Relaxed point defects in SmInS3 (Pnma)

Each is one defect in a periodic cell, named by the atoms that it adds and removes. Nearby atoms may have rearranged, and its site needn't be the most stable one. Unless it was free, the lattice is the bulk crystal's, which may come from another functional.

In in place of one Sm atom (In17S48Sm15, charge -2), relaxed in r2SCAN:
80
Lattice="7.9127 -7.9159 0 7.9127 7.9159 0 0 0 13.4926" pbc="T T T"
S 5.148 -2.975 0.197
S 13.017 0.99 0.246
S 5.148 4.959 0.199
S 5.205 0.991 0.307
In 1.375 0.989 0.694
In 9.208 -2.991 0.814
In 9.215 0.989 0.788
In 9.21 4.971 0.812
S 7.717 -4.975 1.62
S 7.733 -0.996 1.62
S 7.735 2.981 1.619
S 7.719 6.955 1.621
Sm 4.735 -0.984 2.301
Sm 12.66 -0.984 2.308
Sm 4.734 2.968 2.3
Sm 12.66 2.965 2.308
S 2.539 0.989 2.931
S 10.475 0.991 2.933
S 10.448 -2.92 2.974
S 10.455 4.902 2.969
S 6.509 -2.98 3.821
S 6.522 0.987 3.845
S 14.411 0.987 3.826
S 6.506 4.954 3.82
Sm 8.703 -4.949 4.427
Sm 8.706 6.924 4.426
Sm 8.693 -0.987 4.458
Sm 8.695 2.964 4.458
S 3.768 -1.008 5.123
S 3.766 2.987 5.122
S 11.671 -0.977 5.157
S 11.676 2.957 5.155
In 5.25 -2.963 5.977
In 5.233 0.993 5.963
In 13.165 0.99 5.979
In 5.249 4.947 5.977
S 9.091 -2.972 6.512
S 1.164 0.988 6.511
S 9.094 4.947 6.502
S 9.088 0.989 6.57
S 6.73 -4.949 6.924
S 6.763 -1 6.92
S 14.643 -0.987 6.919
S 6.763 2.985 6.925
In 10.562 -4.962 7.533
In 2.65 -0.975 7.532
In 10.581 -0.997 7.538
In 10.582 2.975 7.537
S 4.181 0.992 8.262
S 4.127 -2.956 8.358
S 12.041 -2.979 8.358
S 12.066 0.99 8.367
Sm 7.164 -2.955 9.038
Sm 7.157 4.945 9.045
Sm 7.156 -6.929 9.06
Sm 7.14 0.986 9.059
S 9.184 -4.878 9.593
S 1.277 -1.063 9.594
S 9.33 -0.986 9.683
S 9.322 2.968 9.677
S 5.513 -1.067 10.503
S 5.513 3.046 10.504
S 5.319 -4.938 10.596
S 13.225 -1.001 10.602
In 3.274 0.994 11.146
Sm 11.096 -3.052 11.229
Sm 3.188 -2.89 11.231
Sm 11.111 0.992 11.216
S 8.049 -6.928 11.887
S 8.142 -2.994 11.919
S 8.126 0.988 11.909
S 8.142 4.972 11.919
In 6.626 -4.961 12.722
In 6.638 -0.994 12.708
In 14.54 -0.975 12.723
In 6.64 2.974 12.709
S 10.703 -0.998 13.302
S 10.703 2.975 13.301
S 10.736 -4.885 13.439
S 2.825 -1.053 13.441
